Relaxed structures from a DFT study of Mo((CH3)3CN)(N(CH3)2) adsorbed on Si-terminated tetragonal MoSi2(112)

They can include metastable forms and reference structures, such as a clean host or a free molecule. Learned potentials proposed many of the starting structures, and made any amorphous part.

A slab (C6H15Mo25N2Si60), relaxed in rev-vdW-DF2 with the first 48 atoms held:
108
Lattice="12.8556 0 0 -3.222 9.6417 0 0 0 27.5" pbc="T T F"
Si 3.178 3.18 6
Si 9.606 3.18 6
Si -0.039 6.394 6
Si 6.389 6.394 6
Si 3.172 9.608 6
Si 9.6 9.608 6
Si 5.609 2.397 6.673
Si 12.036 2.397 6.673
Si 2.392 5.611 6.673
Si 8.82 5.611 6.673
Si -0.825 8.825 6.673
Si 5.603 8.825 6.673
Mo 1.581 1.583 7.321
Mo 8.009 1.583 7.321
Mo 4.793 4.797 7.321
Mo 11.22 4.797 7.321
Mo 1.576 8.011 7.321
Mo 8.004 8.011 7.321
Si 3.982 0.769 7.968
Si 10.41 0.769 7.968
Si 0.765 3.983 7.968
Si 7.193 3.983 7.968
Si 3.977 7.197 7.968
Si 10.404 7.197 7.968
Si 3.196 3.199 8.641
Si 9.624 3.199 8.641
Si -0.02 6.413 8.641
Si 6.407 6.413 8.641
Si 3.191 9.627 8.641
Si 9.619 9.627 8.641
Mo 5.597 2.385 9.289
Mo 12.024 2.385 9.289
Mo 2.38 5.599 9.289
Mo 8.808 5.599 9.289
Mo -0.836 8.813 9.289
Mo 5.591 8.813 9.289
Si 1.57 1.571 9.937
Si 7.997 1.571 9.937
Si 4.781 4.785 9.937
Si 11.209 4.785 9.937
Si 1.564 7.999 9.937
Si 7.992 7.999 9.937
Si 4 0.787 10.609
Si 10.428 0.787 10.609
Si 0.784 4.001 10.609
Si 7.212 4.001 10.609
Si 3.995 7.215 10.609
Si 10.423 7.215 10.609
Mo 9.61 9.617 11.247
Mo 3.194 3.183 11.302
Mo 9.622 3.19 11.279
Mo -0.028 6.424 11.274
Mo 6.394 6.403 11.261
Mo 3.19 9.61 11.256
Si 2.377 5.62 11.847
Si 8.818 5.613 11.847
Si -0.829 8.834 11.838
Si 5.601 8.835 11.846
Si 5.613 2.393 11.851
Si 12.046 2.392 11.858
Si 1.588 1.571 12.595
Si 4.814 4.791 12.689
Si 11.227 4.774 12.748
Si 1.584 8.006 12.735
Si 8.005 7.995 12.718
Si 8.005 1.563 12.756
Mo 0.789 4.008 13.148
Mo 4.025 0.787 13.174
Mo 10.446 0.804 13.179
Mo 7.223 4.026 13.174
Mo 4.019 7.237 13.176
Mo 10.436 7.228 13.165
Si 9.63 9.611 13.821
Si 9.611 3.161 13.876
Si -0.01 6.347 13.862
Si 6.417 6.365 13.86
Si 3.203 9.588 13.855
Si 3.147 3.089 13.994
Si 5.76 2.349 14.314
Si 2.611 5.505 14.287
Si 8.99 5.573 14.323
Si 5.819 8.743 14.323
Si -0.656 8.705 14.386
Si -0.755 2.384 14.467
Mo 1.515 1.5 15.125
N -0.005 2.325 16.071
N -0.979 9.252 16.128
H 9.979 8.313 16.292
H 4.224 0.333 16.354
H -1.468 4.586 16.454
H 0.249 5.024 16.647
C -1.993 8.517 16.912
C 0.229 9.473 16.952
C -0.592 4.491 17.116
C -0.236 3.014 17.343
H -1.582 7.553 17.26
H 0.629 8.508 17.314
H 10.537 2.374 17.42
H 1.887 3.378 17.663
H 3.206 0.456 17.827
H -2.295 9.116 17.787
C 11.446 2.3 18.036
H -0.827 4.973 18.078
H 11.675 1.233 18.18
C 1.039 2.91 18.19
H 1.284 1.855 18.391
H 11.244 2.755 19.017
H 0.916 3.42 19.157

A slab (C6H15Mo25N2Si60), relaxed in rev-vdW-DF2 with the first 48 atoms held:
108
Lattice="12.8556 0 0 -3.222 9.6417 0 0 0 27.5" pbc="T T F"
Si 3.178 3.18 6
Si 9.606 3.18 6
Si -0.039 6.394 6
Si 6.389 6.394 6
Si 3.172 9.608 6
Si 9.6 9.608 6
Si 5.609 2.397 6.673
Si 12.036 2.397 6.673
Si 2.392 5.611 6.673
Si 8.82 5.611 6.673
Si -0.825 8.825 6.673
Si 5.603 8.825 6.673
Mo 1.581 1.583 7.321
Mo 8.009 1.583 7.321
Mo 4.793 4.797 7.321
Mo 11.22 4.797 7.321
Mo 1.576 8.011 7.321
Mo 8.004 8.011 7.321
Si 3.982 0.769 7.968
Si 10.41 0.769 7.968
Si 0.765 3.983 7.968
Si 7.193 3.983 7.968
Si 3.977 7.197 7.968
Si 10.404 7.197 7.968
Si 3.196 3.199 8.641
Si 9.624 3.199 8.641
Si -0.02 6.413 8.641
Si 6.407 6.413 8.641
Si 3.191 9.627 8.641
Si 9.619 9.627 8.641
Mo 5.597 2.385 9.289
Mo 12.024 2.385 9.289
Mo 2.38 5.599 9.289
Mo 8.808 5.599 9.289
Mo -0.836 8.813 9.289
Mo 5.591 8.813 9.289
Si 1.57 1.571 9.937
Si 7.997 1.571 9.937
Si 4.781 4.785 9.937
Si 11.209 4.785 9.937
Si 1.564 7.999 9.937
Si 7.992 7.999 9.937
Si 4 0.787 10.609
Si 10.428 0.787 10.609
Si 0.784 4.001 10.609
Si 7.212 4.001 10.609
Si 3.995 7.215 10.609
Si 10.423 7.215 10.609
Mo 9.616 3.189 11.247
Mo 3.196 3.182 11.256
Mo -0.022 6.397 11.302
Mo 6.406 6.404 11.278
Mo 3.177 9.617 11.262
Mo 9.611 9.638 11.273
Si 5.606 2.407 11.846
Si 12.032 2.406 11.838
Si -0.839 8.834 11.847
Si 5.601 8.827 11.847
Si 2.396 5.607 11.851
Si 8.829 5.606 11.858
Si 11.227 4.785 12.595
Si 1.589 1.578 12.735
Si 8.011 1.567 12.718
Si 1.597 8.005 12.689
Si 8.01 7.988 12.749
Si 4.789 4.777 12.756
Mo 10.428 7.222 13.148
Mo 4.024 0.809 13.176
Mo 10.441 0.8 13.164
Mo 0.808 4.001 13.173
Mo 7.229 4.018 13.18
Mo 4.006 7.24 13.173
Si 9.636 3.183 13.822
Si 3.208 3.16 13.854
Si 6.394 6.375 13.875
Si 3.2 9.579 13.86
Si 9.629 9.562 13.861
Si -0.069 6.303 13.994
Si 5.825 2.315 14.323
Si 2.543 5.563 14.314
Si -0.606 8.719 14.287
Si 5.773 8.787 14.322
Si -0.652 2.279 14.385
Si 8.884 5.598 14.467
Mo 11.155 4.714 15.126
N 11.885 2.824 16.128
N 9.636 5.542 16.07
H 9.985 1.89 16.296
H 1.013 3.54 16.35
H 8.122 7.767 16.473
H 9.831 8.255 16.617
C 10.87 2.091 16.913
C 0.24 3.04 16.95
C 9.018 7.702 17.112
H 11.28 1.126 17.26
H 0.637 2.074 17.311
C 9.422 6.238 17.341
H 7.362 5.537 17.48
H -1.314 6.667 17.599
H 10.573 2.69 17.79
H -0.001 3.665 17.826
C 8.288 5.498 18.073
H 8.794 8.187 18.076
H 8.552 4.441 18.223
C 10.722 6.177 18.152
H 11.005 5.13 18.351
H 8.098 5.96 19.054
H 10.612 6.687 19.121

A slab (C6H15Mo25N2Si60), relaxed in rev-vdW-DF2 with the first 48 atoms held:
108
Lattice="12.8556 0 0 -3.222 9.6417 0 0 0 27.5" pbc="T T F"
Si 3.178 3.18 6
Si 9.606 3.18 6
Si -0.039 6.394 6
Si 6.389 6.394 6
Si 3.172 9.608 6
Si 9.6 9.608 6
Si 5.609 2.397 6.673
Si 12.036 2.397 6.673
Si 2.392 5.611 6.673
Si 8.82 5.611 6.673
Si -0.825 8.825 6.673
Si 5.603 8.825 6.673
Mo 1.581 1.583 7.321
Mo 8.009 1.583 7.321
Mo 4.793 4.797 7.321
Mo 11.22 4.797 7.321
Mo 1.576 8.011 7.321
Mo 8.004 8.011 7.321
Si 3.982 0.769 7.968
Si 10.41 0.769 7.968
Si 0.765 3.983 7.968
Si 7.193 3.983 7.968
Si 3.977 7.197 7.968
Si 10.404 7.197 7.968
Si 3.196 3.199 8.641
Si 9.624 3.199 8.641
Si -0.02 6.413 8.641
Si 6.407 6.413 8.641
Si 3.191 9.627 8.641
Si 9.619 9.627 8.641
Mo 5.597 2.385 9.289
Mo 12.024 2.385 9.289
Mo 2.38 5.599 9.289
Mo 8.808 5.599 9.289
Mo -0.836 8.813 9.289
Mo 5.591 8.813 9.289
Si 1.57 1.571 9.937
Si 7.997 1.571 9.937
Si 4.781 4.785 9.937
Si 11.209 4.785 9.937
Si 1.564 7.999 9.937
Si 7.992 7.999 9.937
Si 4 0.787 10.609
Si 10.428 0.787 10.609
Si 0.784 4.001 10.609
Si 7.212 4.001 10.609
Si 3.995 7.215 10.609
Si 10.423 7.215 10.609
Mo 9.61 9.617 11.247
Mo 3.194 3.184 11.302
Mo 9.622 3.19 11.278
Mo -0.028 6.424 11.273
Mo 6.394 6.403 11.262
Mo 3.19 9.61 11.256
Si 2.377 5.62 11.847
Si 8.818 5.613 11.846
Si -0.829 8.834 11.838
Si 5.601 8.835 11.846
Si 5.613 2.393 11.851
Si 12.046 2.393 11.858
Si 1.588 1.571 12.595
Si 4.814 4.791 12.689
Si 11.227 4.774 12.749
Si 1.584 8.006 12.736
Si 8.005 7.995 12.718
Si 8.005 1.563 12.756
Mo 0.789 4.008 13.149
Mo 4.025 0.787 13.174
Mo 10.446 0.804 13.179
Mo 7.223 4.026 13.173
Mo 4.019 7.237 13.176
Mo 10.435 7.228 13.164
Si 9.631 9.611 13.822
Si 9.611 3.161 13.875
Si -0.01 6.347 13.862
Si 6.417 6.365 13.86
Si 3.202 9.588 13.854
Si 3.147 3.089 13.994
Si 5.759 2.35 14.314
Si 2.61 5.505 14.287
Si 8.987 5.575 14.322
Si 5.817 8.744 14.323
Si -0.658 8.706 14.385
Si -0.756 2.383 14.467
Mo 1.516 1.5 15.125
N -0.005 2.325 16.07
N -0.977 9.252 16.128
H 9.978 8.318 16.296
H 4.228 0.328 16.352
H 11.326 4.544 16.474
H 0.177 5.036 16.623
C -1.992 8.519 16.914
C 0.233 9.468 16.95
C -0.635 4.48 17.115
C -0.228 3.017 17.343
H -1.583 7.553 17.26
H 0.631 8.502 17.31
H 10.569 2.308 17.467
H 1.888 3.451 17.614
H 3.213 0.451 17.827
H -2.289 9.118 17.79
C 11.492 2.27 18.065
H -0.863 4.962 18.079
H 11.759 1.213 18.213
C 1.067 2.956 18.161
H 1.352 1.91 18.358
H 11.295 2.728 19.046
H 0.95 3.463 19.131

A slab (C6H15Mo25N2Si60), relaxed in rev-vdW-DF2 with the first 48 atoms held:
108
Lattice="12.8556 0 0 -3.222 9.6417 0 0 0 27.5" pbc="T T F"
Si 3.178 3.18 6
Si 9.606 3.18 6
Si -0.039 6.394 6
Si 6.389 6.394 6
Si 3.172 9.608 6
Si 9.6 9.608 6
Si 5.609 2.397 6.673
Si 12.036 2.397 6.673
Si 2.392 5.611 6.673
Si 8.82 5.611 6.673
Si -0.825 8.825 6.673
Si 5.603 8.825 6.673
Mo 1.581 1.583 7.321
Mo 8.009 1.583 7.321
Mo 4.793 4.797 7.321
Mo 11.22 4.797 7.321
Mo 1.576 8.011 7.321
Mo 8.004 8.011 7.321
Si 3.982 0.769 7.968
Si 10.41 0.769 7.968
Si 0.765 3.983 7.968
Si 7.193 3.983 7.968
Si 3.977 7.197 7.968
Si 10.404 7.197 7.968
Si 3.196 3.199 8.641
Si 9.624 3.199 8.641
Si -0.02 6.413 8.641
Si 6.407 6.413 8.641
Si 3.191 9.627 8.641
Si 9.619 9.627 8.641
Mo 5.597 2.385 9.289
Mo 12.024 2.385 9.289
Mo 2.38 5.599 9.289
Mo 8.808 5.599 9.289
Mo -0.836 8.813 9.289
Mo 5.591 8.813 9.289
Si 1.57 1.571 9.937
Si 7.997 1.571 9.937
Si 4.781 4.785 9.937
Si 11.209 4.785 9.937
Si 1.564 7.999 9.937
Si 7.992 7.999 9.937
Si 4 0.787 10.609
Si 10.428 0.787 10.609
Si 0.784 4.001 10.609
Si 7.212 4.001 10.609
Si 3.995 7.215 10.609
Si 10.423 7.215 10.609
Mo 6.398 6.398 11.244
Mo 3.184 3.186 11.261
Mo 9.615 3.209 11.28
Mo -0.02 6.396 11.259
Mo 3.19 9.618 11.28
Mo 9.614 9.616 11.307
Si 5.603 2.401 11.847
Si 12.014 2.411 11.838
Si 2.39 5.615 11.847
Si 8.813 5.618 11.841
Si -0.823 8.818 11.851
Si 5.612 8.819 11.853
Si 8.002 7.994 12.589
Si 1.614 1.573 12.678
Si 8.027 1.575 12.714
Si 4.799 4.778 12.722
Si 11.228 4.793 12.751
Si 1.58 7.992 12.757
Mo 4.018 0.806 13.181
Mo 10.439 0.799 13.15
Mo 0.811 4.024 13.175
Mo 7.224 4.016 13.164
Mo 4.029 7.224 13.173
Mo 10.433 7.218 13.17
Si 3.212 3.147 13.86
Si 9.641 3.131 13.888
Si -0.007 6.377 13.859
Si 6.416 6.368 13.854
Si 3.213 9.592 13.868
Si 9.559 9.493 14.053
Si -0.522 2.23 14.257
Si 5.8 2.344 14.321
Si 2.614 5.522 14.323
Si -0.689 8.775 14.312
Si 5.738 8.774 14.346
Si 9.01 5.482 14.388
Mo 7.943 8.044 15.306
N 8.694 6.045 16.119
H 6.794 5.116 16.329
H -2.172 6.76 16.337
H 8.972 1.122 16.695
N 7.724 8.914 16.829
C 7.691 5.318 16.927
C 9.927 6.225 16.925
H 11.32 1.945 17.009
H 10.332 5.241 17.225
H 8.107 4.353 17.271
C 9.046 0.562 17.641
H 5.166 9.324 17.579
H 7.416 5.928 17.802
H 9.692 6.813 17.825
C 10.501 0.132 17.896
C 11.417 1.369 17.943
H 12.468 1.068 18.056
H 8.692 1.208 18.46
H 11.14 2.021 18.786
H 6.731 8.096 19.177
C 7.378 8.985 19.214
H 8.414 8.66 19.391
H 7.061 9.615 20.059
